Relaxed structures from a DFT study of an O vacancy near the interface of SiO2 on the polar faces of GaN

They can include metastable forms and reference structures, such as a clean host or a free molecule. Learned potentials proposed many of the starting structures, and made any amorphous part.

A periodic cell (Ga79H6N75O72Si33, charge -2), relaxed in r2SCAN:
265
Lattice="11.4786 0 0 -0.4415 11.4701 0 0.483 -0.349 25.1699" pbc="T T T"
N 2.288 8.875 0.422
N 8.453 7.231 0.499
N 4.591 11.14 0.583
N 9.378 4.205 0.678
N 6.248 4.907 0.724
N 3.22 5.758 0.695
N 0.111 6.498 0.703
N 5.407 8.043 0.667
N 1.881 0.483 0.842
N 1.01 3.491 0.832
N 10.705 9.587 0.809
N 7.72 10.383 0.817
N 10.314 1.211 0.887
N 7.198 1.95 0.872
N 4.114 2.748 0.947
Ga 4.067 9.376 1.212
Ga 3.716 0.909 1.344
Ga 8.015 5.456 1.263
Ga 1.875 7.084 1.259
Ga 10.253 7.76 1.253
Ga 7.196 8.578 1.321
Ga 1.02 10.114 1.327
Ga 6.757 0.14 1.376
Ga 8.977 2.455 1.43
Ga 2.765 4.019 1.426
Ga 11.12 4.759 1.36
Ga 4.997 6.23 1.358
Ga 0.561 1.729 1.5
Ga 5.884 3.21 1.514
Ga 9.452 10.912 1.486
N 8.071 5.516 3.238
N 1.905 7.071 3.226
N 10.26 7.801 3.227
N 4.097 9.342 3.197
N 6.763 0.145 3.323
N 3.686 0.913 3.31
N 2.777 3.999 3.348
N 11.155 4.745 3.306
N 4.997 6.278 3.288
N 7.2 8.56 3.259
N 1.028 10.094 3.269
N 0.592 1.7 3.406
N 8.964 2.459 3.369
N 5.882 3.211 3.416
N 9.428 10.869 3.397
Ga 3.225 5.795 3.938
Ga 0.129 6.548 3.903
Ga 8.519 7.283 3.933
Ga 5.423 8.073 3.914
Ga 2.356 8.84 3.929
Ga 1.923 0.4 3.971
Ga 10.299 1.191 4.028
Ga 7.206 1.923 4.011
Ga 4.098 2.7 3.998
Ga 1.012 3.496 3.996
Ga 9.386 4.258 3.967
Ga 6.327 5.017 3.972
Ga 10.75 9.565 3.954
Ga 7.647 10.34 3.97
Ga 4.555 11.105 3.954
N 1.917 0.4 5.906
N 7.207 1.934 5.933
N 4.107 2.71 5.931
N 1.022 3.481 5.912
N 9.395 4.256 5.904
N 6.329 5.016 5.902
N 3.246 5.786 5.866
N 0.149 6.55 5.857
N 8.532 7.294 5.88
N 5.449 8.068 5.865
N 2.367 8.853 5.872
N 10.769 9.58 5.889
N 7.661 10.342 5.904
N 4.57 11.114 5.897
N 10.311 1.179 5.953
Ga 2.78 4.013 6.549
Ga 11.176 4.758 6.525
Ga 1.931 7.064 6.507
Ga 10.295 7.818 6.549
Ga 6.782 0.145 6.572
Ga 3.674 0.909 6.565
Ga 0.616 1.688 6.582
Ga 8.974 2.458 6.565
Ga 5.889 3.23 6.562
Ga 8.076 5.527 6.587
Ga 5.007 6.286 6.556
Ga 7.213 8.566 6.566
Ga 4.134 9.334 6.562
Ga 1.036 10.103 6.599
Ga 9.438 10.841 6.564
N 11.184 4.752 8.445
N 1.966 7.073 8.421
N 6.811 0.15 8.501
N 3.679 0.915 8.493
N 0.642 1.688 8.51
N 8.98 2.45 8.482
N 5.895 3.235 8.497
N 2.769 4.026 8.467
N 8.064 5.521 8.532
N 5.023 6.271 8.489
N 10.299 7.828 8.489
N 7.236 8.567 8.503
N 4.163 9.335 8.495
N 9.466 10.827 8.487
N 1.044 10.114 8.556
Ga 0.199 6.554 9.011
Ga 10.334 1.157 9.111
Ga 7.213 1.944 9.148
Ga 4.092 2.738 9.062
Ga 9.421 4.24 9.107
Ga 4.593 11.136 9.139
Ga 1.02 3.482 9.173
Ga 6.295 5 9.241
Ga 3.253 5.792 9.164
Ga 8.546 7.297 9.188
Ga 5.48 8.038 9.179
Ga 2.392 8.83 9.164
Ga 7.715 10.35 9.191
Ga 1.937 0.426 9.267
Ga 10.767 9.589 9.262
N 4.045 2.775 10.942
N 0.266 6.566 10.876
N 10.333 1.151 10.966
N 9.419 4.241 11.018
N 7.194 1.959 11.096
N 0.986 3.512 11.119
N 3.275 5.794 11.075
N 5.523 8.009 11.098
N 2.445 8.83 11.079
N 7.758 10.343 11.105
N 4.614 11.179 11.057
N 8.571 7.261 11.164
N 1.979 0.438 11.274
N 6.26 4.962 11.253
N 10.809 9.536 11.274
Ga 9.015 2.433 11.6
Ga 11.171 4.862 11.587
Ga 10.398 7.659 11.64
Ga 6.854 0.152 11.74
Ga 3.802 1.029 11.696
Ga 5.775 3.114 11.714
Ga 4.212 9.353 11.663
Ga 2.766 4.033 11.759
Ga 8.075 5.443 11.752
Ga 1.958 7.048 11.771
Ga 7.27 8.581 11.805
Ga 0.54 1.723 11.938
Ga 4.954 6.315 11.939
Ga 1.151 10.055 11.877
Ga 9.488 10.928 11.994
O 10.72 5.947 13.097
O 4.915 1.978 13.197
H 2.782 3.973 13.285
H 1.768 6.934 13.282
O 9.212 2.209 13.388
O 4.594 9.497 13.404
O 6.945 -0.121 13.518
O 8.236 5.241 13.54
O 7.143 8.759 13.628
O 1.403 9.714 13.646
Si 10.462 1.227 13.753
O 4.732 6.409 13.781
Si 6.04 9.883 14.041
Si 9.648 5.518 14.243
Si 4.957 2.352 14.794
O 6.081 3.544 14.874
Si 2.242 9.457 14.982
O 10.12 4.25 15.111
Si 3.903 6.687 15.138
O 3.068 8.068 15.125
O 9.59 6.816 15.235
O 10.741 1.599 15.341
O 3.517 2.891 15.296
O 3.151 10.774 15.285
O 2.821 5.469 15.358
O 5.724 10.062 15.637
O 0.997 3.508 15.711
O 5.361 1.139 15.779
Si 10.927 3.115 15.92
Si 2.516 3.993 15.921
O 7.377 5.733 16.027
Si 4.526 11.058 16.076
Si 6.787 4.21 16.166
O 1.212 9.39 16.234
Si 8.491 6.875 16.4
O 4.812 6.722 16.546
O 7.899 3.185 16.729
O 8.056 8.424 16.652
O 10.29 9.897 16.97
O 5.63 4.355 17.304
O 10.375 3.135 17.47
O 2.681 4.026 17.518
Si 0.319 9.575 17.515
Si 8.803 9.567 17.525
O 4.234 10.798 17.637
O 7.851 10.866 17.732
Si 5.285 5.853 17.845
O 9.124 6.417 17.829
Si 8.844 3.085 18.042
O 0.364 8.207 18.416
O 0.864 10.801 18.466
O 6.624 6.324 18.694
O 8.575 1.725 18.865
Si 2.734 4.831 18.893
O 4.083 5.738 18.929
Si 8.172 5.889 19.032
O 9.134 9.074 19.04
Si 4.825 -0.149 19.139
Si 7.914 0.269 19.064
O 8.432 4.284 19.072
O 1.456 5.812 19.093
O 6.341 0.363 19.328
O 3.893 1.164 19.338
Si 0.962 7.271 19.591
Si 1.116 -0.182 20.008
O 2.768 3.653 19.992
O 3.981 10.06 20.099
O 2.26 7.998 20.231
O 1.547 1.356 20.313
Si 3.01 2.098 20.328
Si 9.344 10.016 20.347
O 8.635 6.53 20.442
O 8.069 11.004 20.395
O 10.603 11.027 20.364
O 11.261 7.017 20.7
Si 2.801 9.346 20.949
O 1.567 10.39 21.013
Si 9.784 7.286 21.296
O 9.519 8.879 21.467
O 3.86 2.2 21.703
O 5.327 0.061 22.32
O 3.195 8.927 22.473
Si 4.797 1.492 22.797
O 9.652 6.723 22.834
O 5.725 8.978 23.376
O 6.023 2.258 23.542
O 4.916 4.493 23.479
O 11.066 4.585 23.516
O 2.324 5.077 23.534
O 1.078 7.668 23.518
O 9.78 2.235 23.592
O 8.355 4.402 23.604
O 6.973 6.582 23.641
O 1.122 1.212 23.715
O 7.782 -0.235 23.77
O 4.279 6.929 23.783
Si 2.251 8.717 23.792
O 8.326 8.655 23.799
Ga 5.591 10.719 23.763
O 9.907 10.673 23.788
Ga 0.748 5.907 23.919
Si 8.525 7.071 23.938
O 1.61 10.221 23.861
O 3.696 1.031 23.962
Si 9.787 3.774 24.028
Ga 6.595 4.019 23.954
Ga 10.858 0.907 24.093
Si 3.774 5.405 24.073
Si 5.734 7.582 24.071
Si 8.444 10.189 24.221
Si 2.299 0.292 24.26
H 7.658 1.569 25.016
H 1.497 3.086 24.979
H 11.139 9.354 24.963
H 4.682 2.421 25.103

A periodic cell (Ga79H6N75O72Si33, charge -1, net moment 1 μB), relaxed in r2SCAN:
265
Lattice="11.4786 0 0 -0.4415 11.4701 0 0.483 -0.349 25.1699" pbc="T T T"
N 2.288 8.864 0.425
N 8.451 7.218 0.501
N 4.589 11.129 0.585
N 9.377 4.194 0.683
N 6.246 4.895 0.728
N 3.218 5.747 0.697
N 0.11 6.488 0.704
N 5.405 8.031 0.668
N 1.878 0.472 0.845
N 1.007 3.48 0.837
N 10.702 9.575 0.814
N 7.717 10.371 0.824
N 10.312 1.2 0.892
N 7.196 1.939 0.878
N 4.109 2.737 0.952
Ga 10.25 7.747 1.248
Ga 4.065 9.364 1.207
Ga 3.713 0.898 1.34
Ga 8.012 5.444 1.26
Ga 1.873 7.073 1.255
Ga 7.193 8.565 1.317
Ga 1.018 10.102 1.323
Ga 6.754 0.128 1.374
Ga 8.975 2.443 1.429
Ga 2.761 4.009 1.425
Ga 11.118 4.748 1.358
Ga 4.994 6.218 1.356
Ga 0.558 1.717 1.5
Ga 5.88 3.199 1.512
Ga 9.45 10.901 1.486
N 8.067 5.502 3.241
N 1.902 7.057 3.228
N 10.257 7.786 3.229
N 4.093 9.329 3.198
N 6.758 0.132 3.327
N 3.681 0.901 3.313
N 11.151 4.731 3.309
N 4.992 6.264 3.29
N 7.196 8.546 3.261
N 1.024 10.081 3.272
N 0.587 1.687 3.412
N 8.959 2.446 3.374
N 5.877 3.197 3.42
N 2.772 3.986 3.353
N 9.424 10.855 3.402
Ga 3.22 5.78 3.934
Ga 0.126 6.533 3.897
Ga 8.515 7.268 3.925
Ga 5.418 8.058 3.907
Ga 2.352 8.825 3.922
Ga 10.747 9.55 3.947
Ga 4.549 11.091 3.947
Ga 1.918 0.386 3.965
Ga 10.294 1.178 4.024
Ga 7.201 1.91 4.006
Ga 4.092 2.687 3.994
Ga 1.007 3.482 3.994
Ga 9.381 4.245 3.963
Ga 6.322 5.004 3.967
Ga 7.642 10.325 3.962
N 1.91 0.385 5.91
N 7.2 1.921 5.935
N 4.099 2.696 5.935
N 1.015 3.464 5.918
N 9.389 4.24 5.909
N 6.322 5 5.905
N 3.24 5.768 5.869
N 0.145 6.531 5.86
N 8.526 7.275 5.879
N 5.44 8.051 5.864
N 2.362 8.835 5.872
N 10.764 9.563 5.892
N 7.654 10.326 5.907
N 4.562 11.098 5.897
N 10.304 1.163 5.96
Ga 2.774 3.998 6.545
Ga 11.17 4.742 6.52
Ga 4.999 6.27 6.549
Ga 1.927 7.048 6.501
Ga 10.289 7.797 6.534
Ga 7.204 8.545 6.549
Ga 6.772 0.131 6.557
Ga 3.669 0.895 6.556
Ga 0.61 1.673 6.573
Ga 8.965 2.444 6.556
Ga 5.88 3.216 6.555
Ga 8.069 5.51 6.58
Ga 4.128 9.317 6.554
Ga 1.034 10.084 6.585
Ga 9.431 10.822 6.55
N 1.962 7.056 8.421
N 6.797 0.136 8.496
N 3.669 0.899 8.494
N 0.63 1.669 8.519
N 8.97 2.433 8.487
N 5.884 3.217 8.499
N 2.758 4.008 8.474
N 11.175 4.731 8.451
N 8.057 5.501 8.535
N 5.013 6.252 8.49
N 10.292 7.803 8.483
N 7.225 8.541 8.493
N 4.156 9.319 8.495
N 9.457 10.806 8.492
N 1.042 10.093 8.555
Ga 0.196 6.534 9.001
Ga 10.318 1.143 9.073
Ga 7.198 1.929 9.14
Ga 4.082 2.721 9.061
Ga 9.412 4.225 9.105
Ga 7.685 10.322 9.144
Ga 4.58 11.119 9.13
Ga 1.934 0.403 9.245
Ga 1.012 3.469 9.164
Ga 6.285 4.983 9.235
Ga 3.246 5.774 9.163
Ga 8.538 7.278 9.179
Ga 5.47 8.017 9.171
Ga 2.391 8.808 9.162
Ga 10.77 9.552 9.22
N 4.032 2.76 10.946
N 0.265 6.547 10.867
N 10.317 1.127 10.964
N 9.413 4.215 11.029
N 7.188 1.944 11.098
N 0.963 3.48 11.136
N 3.265 5.773 11.081
N 5.513 7.991 11.094
N 2.442 8.815 11.083
N 7.727 10.316 11.072
N 4.601 11.168 11.055
N 8.562 7.243 11.156
N 1.967 0.419 11.279
N 6.25 4.945 11.253
N 10.808 9.504 11.271
Ga 8.987 2.423 11.602
Ga 11.159 4.856 11.583
Ga 6.83 0.141 11.734
Ga 3.802 1.019 11.701
Ga 5.762 3.105 11.723
Ga 8.058 5.43 11.749
Ga 10.387 7.608 11.662
Ga 4.212 9.336 11.667
Ga 9.466 10.861 11.743
Ga 0.539 1.676 11.833
Ga 2.762 4.017 11.768
Ga 1.953 7.03 11.774
Ga 7.252 8.545 11.805
Ga 4.946 6.3 11.941
Ga 1.158 10.03 11.886
O 10.682 6.001 13.073
O 4.924 1.99 13.206
H 2.746 3.947 13.295
H 1.748 6.935 13.285
O 9.237 2.166 13.396
O 4.636 9.524 13.393
O 7.013 -0.116 13.506
O 8.228 5.239 13.538
O 7.177 8.769 13.623
O 1.397 9.745 13.658
Si 10.54 1.336 13.832
O 4.75 6.44 13.778
Si 6.077 9.899 14.042
Si 9.627 5.567 14.243
Si 4.963 2.377 14.806
O 6.081 3.573 14.883
Si 2.252 9.487 14.991
O 10.138 4.294 15.085
Si 3.928 6.726 15.14
O 3.078 8.097 15.101
O 9.576 6.861 15.228
O 3.516 2.912 15.3
O 3.178 10.798 15.266
O 10.805 1.704 15.391
O 2.859 5.501 15.36
O 5.751 10.091 15.631
O 5.379 1.161 15.778
O 1.014 3.611 15.752
Si 2.555 4.039 15.948
Si 10.952 3.233 15.979
O 7.378 5.772 16.014
Si 4.545 11.079 16.077
Si 6.786 4.253 16.173
O 1.237 9.431 16.248
Si 8.487 6.913 16.41
O 4.827 6.777 16.548
O 7.908 3.235 16.734
O 8.062 8.461 16.669
O 10.306 9.918 16.956
O 5.632 4.407 17.308
O 10.371 3.241 17.505
O 2.732 4.06 17.538
Si 0.329 9.595 17.526
Si 8.824 9.602 17.536
O 4.246 10.819 17.633
O 7.878 10.906 17.733
O 9.127 6.434 17.827
Si 5.29 5.908 17.853
Si 8.832 3.14 18.065
O 0.372 8.213 18.4
O 0.86 10.817 18.485
O 6.631 6.385 18.687
O 8.588 1.764 18.863
Si 2.759 4.866 18.918
O 4.095 5.793 18.941
Si 8.17 5.935 19.042
O 9.169 9.118 19.049
Si 4.838 -0.126 19.14
Si 7.93 0.304 19.068
O 8.4 4.326 19.094
O 1.468 5.832 19.105
O 6.354 0.39 19.318
O 3.906 1.187 19.334
Si 0.968 7.294 19.593
Si 1.128 -0.151 20.026
O 2.801 3.682 20.008
O 3.995 10.081 20.096
O 2.26 8.035 20.223
O 1.56 1.391 20.308
Si 3.029 2.121 20.333
O 8.636 6.58 20.443
Si 9.36 10.053 20.366
O 8.084 11.04 20.397
O 10.619 11.064 20.398
O 11.264 7.049 20.698
Si 2.814 9.372 20.952
O 1.592 10.43 21.027
Si 9.791 7.318 21.305
O 9.525 8.91 21.482
O 3.873 2.205 21.71
O 5.334 0.06 22.32
O 3.2 8.934 22.473
Si 4.801 1.487 22.805
O 9.657 6.731 22.833
O 5.723 8.969 23.377
O 4.919 4.489 23.479
O 11.064 4.577 23.52
O 2.323 5.059 23.537
O 1.087 7.654 23.513
O 9.773 2.226 23.599
O 6.023 2.25 23.559
O 8.357 4.404 23.611
O 6.97 6.571 23.641
O 1.119 1.202 23.718
O 7.782 -0.244 23.779
O 4.272 6.922 23.784
O 8.319 8.643 23.808
Si 2.255 8.708 23.788
Ga 5.592 10.71 23.76
O 9.906 10.661 23.799
Ga 0.75 5.896 23.916
Si 8.523 7.059 23.937
O 1.604 10.207 23.869
O 3.695 1.017 23.963
Si 9.787 3.765 24.03
Ga 6.597 4.013 23.954
Ga 10.854 0.898 24.094
Si 3.773 5.394 24.072
Si 5.73 7.572 24.069
Si 8.442 10.178 24.226
Si 2.296 0.281 24.26
H 7.655 1.558 25.022
H 1.495 3.073 24.983
H 11.136 9.346 24.967
H 4.677 2.413 25.108

A periodic cell (Ga79H6N75O72Si33, charge -2), relaxed in r2SCAN:
265
Lattice="11.4786 0 0 -0.4415 11.4701 0 0.483 -0.349 25.1699" pbc="T T T"
N 2.314 8.888 0.423
N 8.472 7.243 0.507
N 4.61 11.157 0.596
N 9.396 4.221 0.688
N 6.265 4.921 0.731
N 3.237 5.773 0.711
N 0.129 6.518 0.715
N 5.426 8.056 0.682
N 1.905 0.503 0.835
N 1.026 3.509 0.84
N 10.726 9.606 0.816
N 7.737 10.398 0.83
N 10.331 1.226 0.892
N 7.215 1.965 0.881
N 4.13 2.762 0.954
Ga 4.086 9.39 1.223
Ga 8.031 5.471 1.275
Ga 1.893 7.103 1.27
Ga 10.27 7.779 1.265
Ga 7.215 8.592 1.335
Ga 1.044 10.131 1.325
Ga 6.776 0.156 1.393
Ga 3.735 0.924 1.359
Ga 8.995 2.47 1.439
Ga 2.78 4.034 1.438
Ga 11.136 4.777 1.371
Ga 5.015 6.243 1.372
Ga 0.58 1.744 1.501
Ga 5.901 3.226 1.523
Ga 9.471 10.929 1.498
N 1.918 7.093 3.239
N 10.271 7.822 3.24
N 4.112 9.36 3.21
N 6.779 0.164 3.34
N 3.701 0.931 3.322
N 11.167 4.766 3.316
N 8.084 5.537 3.251
N 5.013 6.299 3.303
N 7.215 8.581 3.276
N 1.042 10.114 3.273
N 0.605 1.72 3.409
N 8.978 2.478 3.378
N 5.899 3.232 3.426
N 2.79 4.021 3.36
N 9.441 10.89 3.409
Ga 3.239 5.817 3.949
Ga 0.14 6.568 3.915
Ga 5.438 8.094 3.931
Ga 2.369 8.862 3.94
Ga 1.933 0.42 3.979
Ga 10.314 1.212 4.04
Ga 7.223 1.944 4.024
Ga 4.113 2.721 4.003
Ga 1.022 3.515 4.007
Ga 9.398 4.277 3.98
Ga 6.342 5.038 3.989
Ga 8.531 7.303 3.952
Ga 10.763 9.587 3.965
Ga 7.664 10.359 3.99
Ga 4.569 11.122 3.969
N 1.922 0.424 5.914
N 7.221 1.956 5.948
N 4.12 2.734 5.933
N 1.028 3.505 5.923
N 9.4 4.277 5.916
N 6.341 5.043 5.923
N 3.262 5.816 5.879
N 0.154 6.573 5.87
N 8.538 7.316 5.903
N 5.461 8.095 5.888
N 2.378 8.876 5.886
N 10.773 9.606 5.902
N 7.675 10.365 5.929
N 4.58 11.131 5.914
N 10.321 1.204 5.965
Ga 2.791 4.038 6.546
Ga 11.178 4.779 6.543
Ga 1.935 7.085 6.514
Ga 6.793 0.169 6.585
Ga 3.68 0.935 6.562
Ga 0.622 1.713 6.604
Ga 8.989 2.481 6.589
Ga 5.9 3.253 6.569
Ga 8.092 5.546 6.615
Ga 5.021 6.316 6.576
Ga 10.302 7.844 6.565
Ga 7.224 8.592 6.592
Ga 4.143 9.353 6.581
Ga 1.04 10.127 6.605
Ga 9.451 10.875 6.594
N 1.962 7.093 8.431
N 6.81 0.175 8.518
N 3.682 0.946 8.486
N 0.65 1.717 8.529
N 8.991 2.472 8.506
N 5.904 3.264 8.501
N 2.786 4.059 8.456
N 11.173 4.775 8.462
N 5.04 6.317 8.523
N 10.297 7.858 8.505
N 7.24 8.599 8.542
N 4.164 9.354 8.537
N 9.476 10.873 8.522
N 8.079 5.543 8.568
N 1.042 10.133 8.558
Ga 0.19 6.572 9.023
Ga 4.095 2.766 9.055
Ga 4.584 11.181 9.123
Ga 10.355 1.205 9.188
Ga 7.224 1.975 9.16
Ga 1.037 3.518 9.187
Ga 9.426 4.245 9.163
Ga 3.258 5.816 9.164
Ga 8.554 7.324 9.217
Ga 5.5 8.071 9.218
Ga 2.367 8.847 9.159
Ga 7.726 10.392 9.221
Ga 1.94 0.449 9.286
Ga 6.305 5.022 9.25
Ga 10.766 9.618 9.277
N 4.045 2.8 10.928
N 0.248 6.605 10.886
N 10.362 1.218 11.05
N 7.177 1.978 11.095
N 1.017 3.594 11.1
N 9.409 4.229 11.094
N 3.292 5.839 11.067
N 2.428 8.836 11.105
N 7.769 10.398 11.135
N 4.59 11.2 11.07
N 8.553 7.3 11.191
N 5.524 8.086 11.23
N 2.003 0.421 11.253
N 6.258 4.993 11.259
N 10.804 9.566 11.287
Ga 4.185 9.405 11.477
Ga 11.183 4.879 11.604
Ga 6.84 0.177 11.727
Ga 3.759 1.076 11.716
Ga 9.009 2.408 11.722
Ga 5.767 3.135 11.703
Ga 10.388 7.686 11.673
Ga 2.772 4.065 11.75
Ga 8.07 5.472 11.766
Ga 1.942 7.04 11.774
Ga 7.312 8.665 11.885
Ga 1.131 10.102 11.888
Ga 4.947 6.31 11.957
Ga 9.558 11.004 12.002
Ga 0.588 1.806 12.175
O 10.693 5.996 13.095
O 4.896 1.99 13.173
H 2.917 4.061 13.269
H 1.759 6.888 13.28
O 6.053 11.105 13.409
O 8.719 1.878 13.458
O 8.2 5.298 13.562
O 7.393 8.849 13.713
O 1.343 9.652 13.652
O 4.747 6.392 13.796
Si 9.59 0.691 14.153
Si 9.644 5.487 14.229
Si 6.928 10.226 14.437
Si 4.93 2.346 14.768
O 6.019 3.571 14.849
O 10.1 4.101 14.908
Si 2.268 9.431 14.932
O 3.392 10.615 14.943
O 3.072 8.025 15.012
O 8.206 11.097 14.987
Si 3.866 6.616 15.127
O 10.528 1.458 15.291
O 3.487 2.831 15.309
O 2.768 5.404 15.325
O 9.654 6.692 15.325
O 0.941 3.345 15.646
O 5.392 1.106 15.699
O 5.891 10.045 15.695
Si 10.849 2.973 15.788
Si 2.434 3.915 15.882
Si 4.61 11.002 15.941
O 7.345 5.741 16.047
Si 6.741 4.217 16.143
O 1.414 9.542 16.295
Si 8.502 6.84 16.426
O 4.741 6.683 16.548
O 8.126 8.414 16.622
O 7.846 3.172 16.672
O 10.386 9.851 16.86
O 5.588 4.328 17.289
O 10.313 3.1 17.354
O 2.563 4.002 17.482
Si 0.385 9.578 17.499
Si 8.901 9.575 17.457
O 4.109 10.778 17.47
O 7.925 10.842 17.693
Si 5.23 5.815 17.846
O 9.084 6.414 17.878
Si 8.803 3.057 17.977
O 0.439 8.162 18.316
O 0.809 10.786 18.52
O 6.566 6.28 18.707
O 8.51 1.705 18.808
Si 2.666 4.783 18.867
O 4.015 5.69 18.908
Si 4.758 -0.2 18.99
Si 7.888 0.229 18.988
O 8.397 4.246 19.028
Si 8.118 5.847 19.046
O 9.27 9.119 18.983
O 1.394 5.761 19.108
O 6.297 0.252 19.156
O 3.868 1.135 19.243
Si 0.94 7.247 19.556
O 2.739 3.599 19.953
O 3.908 10.037 19.989
Si 1.087 -0.208 20.066
O 2.241 7.951 20.213
Si 3.031 2.054 20.289
Si 9.326 10.029 20.327
O 8.024 10.981 20.335
O 1.574 1.309 20.364
O 8.581 6.485 20.458
O 10.573 11.053 20.454
O 11.201 7.066 20.636
Si 2.785 9.307 20.913
O 1.529 10.32 21.032
Si 9.732 7.287 21.273
O 9.413 8.87 21.436
O 3.942 2.179 21.622
O 5.334 0.043 22.33
O 3.218 8.897 22.43
Si 4.831 1.496 22.773
O 9.651 6.74 22.821
O 5.731 8.989 23.396
O 6.061 2.264 23.509
O 4.923 4.488 23.502
O 11.077 4.615 23.526
O 1.102 7.689 23.52
O 9.805 2.254 23.599
O 8.372 4.418 23.614
O 2.338 5.09 23.55
O 1.135 1.211 23.711
O 6.986 6.593 23.651
O 7.802 -0.224 23.777
O 4.298 6.934 23.794
Si 2.293 8.724 23.774
O 8.339 8.665 23.819
O 1.691 10.242 23.846
Ga 5.611 10.731 23.781
O 9.925 10.679 23.796
O 3.706 1.095 23.936
Ga 0.766 5.93 23.932
Si 8.54 7.08 23.945
Si 9.806 3.792 24.038
Ga 6.613 4.022 23.958
Ga 10.873 0.917 24.099
Si 3.789 5.412 24.091
Si 5.75 7.592 24.087
Si 8.462 10.2 24.233
Si 2.332 0.317 24.252
H 7.675 1.579 25.026
H 1.516 3.11 24.986
H 11.153 9.371 24.969
H 4.68 2.432 25.109
